Relaxed crystal structures

Al5Sb3Te3 (Pmm2), relaxed in HSE06:
{"group": "Pmm2", "cell": {"a": 4.29, "b": 12.88, "c": 6.171}, "sites": [["Al", "1a", 0, 0, 0], ["Al", "2g", 0, 0.3404, 0.0114], ["Al", "2h", 0.5, 0.1689, 0.5034], ["Sb", "1c", 0.5, 0, 0.2547], ["Sb", "2g", 0, 0.1719, 0.7578], ["Te", "1b", 0, 0.5, 0.7655], ["Te", "2h", 0.5, 0.3426, 0.2748]]}

Al5Sb3Te3 (Cm), relaxed in HSE06:
{"group": "Cm", "cell": {"a": 18.843, "b": 4.299, "c": 8.606, "beta": 103.27}, "sites": [["Al", "2a", 0, 0, 0.5], ["Al", "2a", 0.6643, 0, 0.3155], ["Al", "2a", 0.6675, 0, 0.8458], ["Al", "2a", 0.3356, 0, 0.1714], ["Al", "2a", 0.3353, 0, 0.6612], ["Sb", "2a", 0.5851, 0, 0.5417], ["Sb", "2a", 0.2501, 0, 0.3733], ["Sb", "2a", 0.2545, 0, 0.8756], ["Te", "2a", 0.5803, 0, 0.0352], ["Te", "2a", 0.9237, 0, 0.1992], ["Te", "2a", 0.9231, 0, 0.7229]]}
